Relaxed surfaces of La4Tc3O12 (R-3)

Miller indices refer to the conventional cell with roughly a = 5.6 Å, c = 26.5 Å. A slab's termination, or an adsorbate's site, needn't be the most stable one. Unless it was free, the lattice is the bulk crystal's, which may come from another functional.

A (0001) slab (8 La, 24 O and 6 Tc atoms), relaxed in r2SCAN:
38
Lattice="5.6651 0 0 -2.8326 4.9062 0 0 0 31.4191" pbc="T T F"
O 3.98 0.389 8.11
O 1.179 1.264 8.11
La 0 3.271 8.054
O 3.338 3.253 8.11
Tc 2.833 1.635 9.048
La 0 0 9.929
O -1.165 2.107 10.226
O 1.59 2.843 10.226
O -0.425 4.862 10.226
Tc 0 3.271 11.376
O 0.405 1.645 12.455
O -1.61 3.733 12.455
O 1.205 4.434 12.455
La 2.833 1.635 12.647
Tc 0 0 13.629
O 1.681 0.476 14.548
O 4.413 1.218 14.548
O 2.404 3.212 14.548
La 0 3.271 14.894
La 2.833 1.635 16.525
O 0.429 1.694 16.871
O -1.58 3.688 16.871
O 1.151 4.43 16.871
Tc 0 0 17.79
La 0 3.271 18.773
O 1.627 0.472 18.964
O 4.443 1.173 18.964
O 2.428 3.261 18.964
Tc 2.833 1.635 20.043
O 3.258 0.044 21.193
O 1.242 2.063 21.193
O 3.998 2.799 21.193
La 0 0 21.49
Tc 0 3.271 22.371
O -0.505 1.654 23.309
O 1.653 3.642 23.309
O -1.148 4.517 23.309
La 2.833 1.635 23.365

A (10-17) slab (32 La, 96 O and 24 Tc atoms), relaxed in r2SCAN:
152
Lattice="5.6651 0 0 0 28.7656 0 0 0 27.3539" pbc="T T F"
O 1.341 10.414 8.125
O 4.173 24.797 8.125
O 4.704 2.521 8.17
O 1.871 16.904 8.17
O 1.025 6.745 8.302
O 4.401 10.783 8.303
O 3.858 21.127 8.302
O 1.569 25.165 8.303
O 2.669 0.671 8.614
O 5.502 15.053 8.614
O 2.593 4.562 8.997
O 5.425 18.945 8.997
La 0.121 0.601 9.145
Tc 2.979 2.481 9.14
La 5.658 8.752 9.079
La 2.953 14.983 9.145
Tc 0.146 16.864 9.14
La 2.826 23.135 9.079
La 0.019 4.411 9.23
La 2.852 18.794 9.229
Tc 2.667 6.55 9.253
Tc 2.795 10.557 9.308
Tc 5.499 20.933 9.253
Tc 5.628 24.94 9.308
O 3.132 8.515 9.359
La 0.036 12.392 9.383
O 0.299 22.898 9.359
La 2.869 26.775 9.383
O 2.429 12.545 9.487
O 5.261 26.928 9.487
O 1.16 2.456 10.081
O 3.992 16.839 10.081
O 4.472 6.284 10.281
O 1.64 20.666 10.281
O 4.04 3.049 10.644
O 1.207 17.432 10.644
O 1.251 10.245 10.709
O 4.084 24.628 10.709
O 1.778 6.709 10.926
O 4.16 10.856 10.948
O 4.432 13.972 10.918
O 4.611 21.092 10.926
O 1.327 25.238 10.948
O 1.599 28.355 10.918
O 4.517 0.304 11.234
O 1.685 14.687 11.234
O 0.397 4.586 11.714
O 3.23 18.969 11.714
Tc 5.645 6.491 11.964
O 5.265 8.53 12.003
Tc 2.813 20.873 11.964
O 2.433 22.913 12.003
La 2.8 4.472 12.061
La 2.883 12.567 12.132
La 5.632 18.855 12.061
La 0.05 26.95 12.131
La 2.842 8.447 12.216
Tc 5.66 10.489 12.209
La 0.009 22.83 12.216
Tc 2.828 24.871 12.209
Tc 2.867 0.079 12.335
O 0.472 12.438 12.308
Tc 0.035 14.462 12.335
O 3.305 26.821 12.308
La 5.641 2.182 12.408
La 2.808 16.565 12.408
O 2.366 1.957 12.677
O 5.198 16.34 12.677
O 4.006 6.357 13.017
O 1.173 20.74 13.017
O 1.25 6.888 13.454
O 1.503 10.112 13.457
O 4.083 21.271 13.454
O 4.336 24.495 13.457
O 4.161 14.043 13.649
O 1.329 28.426 13.648
O 4.336 10.817 13.705
O 1.504 25.2 13.705
O 4.162 0.366 13.897
O 4.415 3.59 13.899
O 1.33 14.749 13.897
O 1.582 17.972 13.9
O 1.659 4.121 14.337
O 4.492 18.504 14.337
O 3.3 8.521 14.677
O 0.467 22.904 14.677
La 0.024 8.296 14.946
La 2.857 22.679 14.946
Tc 2.798 10.399 15.019
O 2.36 12.422 15.046
Tc 5.631 24.781 15.019
O 5.193 26.805 15.046
La 2.823 2.03 15.138
Tc 2.837 14.372 15.145
La 5.656 16.413 15.138
Tc 0.005 28.755 15.145
La 5.615 12.293 15.222
La 2.782 26.676 15.222
La 2.865 6.005 15.293
La 0.033 20.388 15.293
O 0.4 1.948 15.35
Tc 0.02 3.987 15.39
O 3.232 16.33 15.351
Tc 2.853 18.37 15.39
O 5.268 5.892 15.64
O 2.436 20.275 15.64
O 1.148 10.174 16.119
O 3.981 24.557 16.119
O 3.887 3.769 16.428
O 4.066 10.888 16.436
O 4.338 14.005 16.406
O 1.055 18.152 16.428
O 1.233 25.271 16.436
O 1.505 28.388 16.406
O 4.414 0.233 16.645
O 1.581 14.615 16.645
O 1.625 7.429 16.71
O 4.458 21.812 16.71
O 1.193 4.194 17.073
O 4.026 18.577 17.073
O 4.506 8.021 17.273
O 1.673 22.404 17.273
O 0.404 12.316 17.867
O 3.236 26.699 17.867
O 2.533 1.962 17.995
La 2.796 12.469 17.971
Tc 0.037 14.304 18.046
O 5.366 16.345 17.995
La 5.629 26.851 17.971
Tc 2.87 28.687 18.046
Tc 2.998 3.927 18.101
La 5.646 6.067 18.124
Tc 0.166 18.31 18.101
La 2.813 20.45 18.124
Tc 2.686 7.997 18.213
La 5.544 9.877 18.209
Tc 5.519 22.38 18.213
La 2.712 24.26 18.209
La 0.007 1.726 18.275
La 2.84 16.108 18.275
O 3.073 5.916 18.357
O 0.24 20.299 18.357
O 2.996 9.807 18.74
O 0.163 24.19 18.74
O 4.64 3.733 19.052
O 4.096 14.078 19.051
O 1.807 18.116 19.052
O 1.264 28.461 19.051
O 4.325 0.064 19.228
O 0.961 7.957 19.184
O 1.492 14.447 19.228
O 3.794 22.34 19.184

A (11-20) slab (32 La, 96 O and 24 Tc atoms), relaxed in r2SCAN:
152
Lattice="9.8123 0 0 -3.2708 17.4144 0 0 0 26.6484" pbc="T T F"
O 7.686 3.185 7.856
O 1.144 11.893 7.856
O 1.927 3.326 8.11
O 2.231 7.215 8.13
O 5.198 12.033 8.11
O 5.501 15.922 8.13
O 7.682 7.963 8.173
O 1.14 16.67 8.173
O 4.881 3.127 8.499
O -1.661 11.834 8.499
O 4.954 7.685 8.685
O -1.587 16.392 8.685
La 3.224 1.43 8.891
La 6.495 10.137 8.891
Tc 6.564 2.394 9.043
La 3.265 5.037 8.951
Tc 0.022 11.102 9.043
La 6.536 13.744 8.951
La -0.114 3.481 9.115
La 0.024 7.546 9.108
Tc 3.245 8.483 9.136
La 3.157 12.189 9.115
La 3.295 16.253 9.108
Tc 6.515 17.19 9.136
Tc 6.637 6.673 9.177
Tc 0.095 15.38 9.177
O 8.146 0.987 9.39
O 1.604 9.695 9.39
O 8.322 5.635 9.471
O 1.78 14.342 9.471
O 1.122 1.188 10.163
O 1.199 5.537 10.198
O 4.393 9.896 10.163
O 4.47 14.245 10.198
O 5.306 1.116 10.309
O 5.32 5.515 10.267
O -1.236 9.823 10.309
O -1.222 14.222 10.267
O 2.937 3.181 10.693
O 7.073 3.163 10.73
O 0.532 11.871 10.73
O 6.208 11.889 10.693
O 7.033 7.465 10.869
O 2.791 7.777 10.858
O 0.492 16.172 10.869
O 6.061 16.484 10.858
O -0.065 3.214 11.498
O 0.022 7.652 11.516
O 3.206 11.921 11.498
O 3.292 16.359 11.516
Tc 4.913 0.04 11.914
La 8.184 1.255 11.872
Tc 1.632 2.267 11.853
La 4.931 3.581 11.885
La 8.184 5.225 11.927
Tc 1.632 6.396 11.914
Tc -1.628 8.747 11.914
La 1.643 9.962 11.872
Tc 4.903 10.974 11.853
La -1.611 12.288 11.885
La 1.643 13.932 11.927
Tc 4.903 15.104 11.914
La 4.907 7.404 11.978
La -1.635 16.111 11.978
O 3.209 1.013 12.279
O 3.326 5.506 12.348
O 6.48 9.721 12.279
O 6.597 14.213 12.348
O 0.45 1.072 13.087
O 6.057 1.153 13.082
O 6.071 5.537 13.084
O 3.72 9.779 13.087
O -0.484 9.86 13.082
O -0.47 14.244 13.084
O 0.419 5.501 13.159
O 3.69 14.208 13.159
O 7.758 3.206 13.49
O 1.216 11.913 13.49
O 2.106 3.17 13.564
O 2.12 7.554 13.567
O 7.727 7.635 13.561
O 5.376 11.877 13.564
O 1.186 16.342 13.561
O 5.391 16.261 13.567
O 4.851 3.202 14.301
O -1.691 11.909 14.301
O 4.968 7.694 14.369
O -1.574 16.401 14.369
La 3.27 1.303 14.67
Tc 6.545 2.311 14.735
La -0.007 3.482 14.721
Tc 3.264 8.667 14.734
La 6.541 10.01 14.67
Tc 0.003 11.018 14.735
La 3.263 12.189 14.721
Tc 6.534 17.375 14.734
La 3.246 5.126 14.763
Tc 6.545 6.44 14.796
La -0.008 7.452 14.776
La 6.517 13.834 14.763
Tc 0.003 15.147 14.796
La 3.263 16.159 14.776
O 8.155 1.055 15.133
O 1.614 9.762 15.133
O 8.242 5.494 15.15
O 1.7 14.201 15.15
O 5.386 0.931 15.79
O 1.144 1.242 15.779
O -1.155 9.638 15.79
O 4.414 9.949 15.779
O 1.103 5.544 15.918
O 4.374 14.251 15.918
O 5.24 5.526 15.955
O -1.302 14.233 15.956
O 2.871 7.591 16.34
O 6.142 16.299 16.34
O 2.857 3.192 16.381
O 6.128 11.9 16.382
O 6.978 3.17 16.45
O 7.055 7.519 16.486
O 0.436 11.877 16.45
O 0.513 16.226 16.486
O -0.145 3.073 17.177
O 3.126 11.78 17.177
O 0.031 7.72 17.258
O 3.302 16.427 17.258
Tc 4.932 0.225 17.513
La 8.153 1.161 17.541
Tc 1.54 2.035 17.471
La 8.291 5.226 17.534
Tc -1.609 8.932 17.512
La 1.611 9.868 17.541
Tc 4.811 10.742 17.471
La 1.749 13.933 17.534
Tc 1.613 6.313 17.605
Tc 4.884 15.02 17.605
La 4.911 3.67 17.698
La -1.63 12.378 17.698
La 4.953 7.277 17.757
La -1.589 15.984 17.757
O 3.222 1.022 17.963
O 6.493 9.729 17.963
O 3.296 5.58 18.149
O 6.567 14.287 18.149
O 0.495 0.744 18.475
O 5.946 1.492 18.518
O 6.249 5.381 18.539
O 3.766 9.451 18.475
O -0.595 10.199 18.518
O -0.292 14.089 18.539
O 0.491 5.522 18.792
O 3.762 14.229 18.792
